Relaxed structures: Zn0.3125Cd0.6875Te/Zn0.8125Cd0.1875Te on Zn0.375Cd0.625Te(001)

Each layer is strained to the substrate's lattice, and an alloy is one quasirandom cell.

Bulk Zn0.8125Cd0.1875Te, strained in its (001) plane (3 Cd, 16 Te and 13 Zn atoms), relaxed in r2SCAN+rVV10:
32
Lattice="8.9972 0 0 0 8.9972 0 0 0 11.8654" pbc="T T T"
Zn 0.015 0.014 0.716
Zn 4.476 0.016 0.706
Zn 0.022 4.486 0.722
Cd 4.474 4.486 0.716
Te 6.752 0.095 2.111
Te 2.234 0.003 2.193
Te 6.847 4.39 2.227
Te 2.149 4.5 2.313
Zn 2.211 2.211 3.71
Zn 6.788 2.201 3.712
Zn 2.201 6.789 3.703
Cd 6.78 6.779 3.706
Te 4.5 2.147 5.104
Te 0.001 2.235 5.224
Te 4.391 6.847 5.187
Te 0.094 6.752 5.303
Zn 0.015 0.015 6.701
Zn 4.484 0.019 6.695
Zn 0.018 4.478 6.713
Cd 4.487 4.474 6.697
Te 6.76 0.001 8.129
Te 2.239 0.016 8.159
Te 6.847 4.503 8.245
Te 2.156 4.495 8.274
Zn 2.218 2.217 9.642
Zn 6.793 2.214 9.632
Zn 2.214 6.793 9.649
Zn 6.788 6.79 9.641
Te 4.496 2.154 11.008
Te 4.501 6.847 11.036
Te 0.016 2.239 11.123
Te 0.001 6.761 11.151

A superlattice of the two layers (20 Cd, 48 Te and 28 Zn atoms), relaxed in r2SCAN:
96
Lattice="8.9972 0 0 0 8.9972 0 0 0 37.0779" pbc="T T T"
Zn 8.99 0.042 0.829
Zn 4.505 0.053 0.776
Zn 8.991 4.449 0.783
Cd 4.518 4.458 0.774
Te 2.264 0.034 2.219
Te 6.734 0.098 2.287
Te 2.153 4.481 2.29
Te 6.851 4.408 2.362
Zn 6.759 2.234 3.895
Cd 2.24 6.778 3.901
Cd 6.762 6.775 3.927
Cd 2.241 2.233 3.957
Te 8.883 2.24 5.49
Te 4.613 2.256 5.469
Te 4.482 6.748 5.592
Te 0.02 6.752 5.615
Cd 0.016 0.043 7.234
Cd 4.481 0.047 7.226
Cd 0.016 4.451 7.239
Cd 4.484 4.457 7.235
Te 6.752 0.003 8.875
Te 6.747 4.501 8.899
Te 2.241 0.117 8.954
Te 2.252 4.389 8.976
Zn 2.235 2.242 10.546
Cd 2.226 6.761 10.543
Cd 6.773 2.24 10.56
Cd 6.775 6.762 10.555
Te 4.401 2.161 12.084
Te 0.104 2.263 12.156
Te 4.51 6.853 12.204
Te 8.989 6.735 12.281
Zn 0.003 0.041 13.645
Zn 4.504 0.049 13.683
Zn 0.004 4.457 13.697
Cd 4.518 4.466 13.704
Te 2.236 0 15.087
Te 6.773 0.122 15.14
Te 2.152 4.509 15.223
Te 6.863 4.381 15.281
Cd 2.216 2.206 16.818
Zn 6.806 2.203 16.816
Cd 2.202 6.802 16.842
Cd 6.797 6.795 16.774
Te 4.599 2.141 18.314
Te 8.919 2.235 18.444
Te 4.515 6.861 18.441
Te 8.98 6.747 18.571
Zn 4.499 0.044 19.938
Zn 8.995 0.032 19.942
Cd 4.487 4.458 19.927
Zn 8.995 4.455 19.96
Te 2.236 0.026 21.408
Te 6.756 0.099 21.374
Te 6.837 4.383 21.484
Te 2.151 4.479 21.524
Zn 2.201 6.79 22.916
Zn 2.208 2.211 22.961
Zn 6.787 2.201 22.975
Cd 6.778 6.777 22.961
Te 4.494 2.143 24.366
Te 4.38 6.846 24.431
Te 0.003 2.232 24.484
Te 0.104 6.75 24.546
Zn 0.015 0.008 25.966
Zn 4.478 0.012 25.959
Zn 0.019 4.477 25.974
Cd 4.484 4.474 25.953
Te 2.235 0.01 27.431
Te 6.757 8.99 27.399
Te 2.155 4.491 27.538
Te 6.844 4.498 27.506
Zn 2.214 2.216 28.916
Zn 6.79 2.211 28.906
Zn 2.209 6.785 28.922
Zn 6.787 6.78 28.916
Te 4.49 2.155 30.288
Te 4.496 6.837 30.309
Te 0.014 2.239 30.402
Te -0.001 6.752 30.425
Zn 4.467 0.008 31.84
Zn 0.016 0.007 31.855
Zn 0.02 4.483 31.878
Cd 4.461 4.486 31.873
Te 6.748 0.087 33.244
Te 2.23 8.985 33.347
Te 6.843 4.396 33.374
Te 2.141 4.511 33.482
Zn 2.206 2.204 34.85
Zn 6.788 2.195 34.841
Zn 2.194 6.796 34.905
Cd 6.778 6.784 34.862
Te 4.504 2.151 36.231
Te 8.989 2.219 36.362
Te 4.407 6.856 36.37
Te 0.066 6.766 36.5
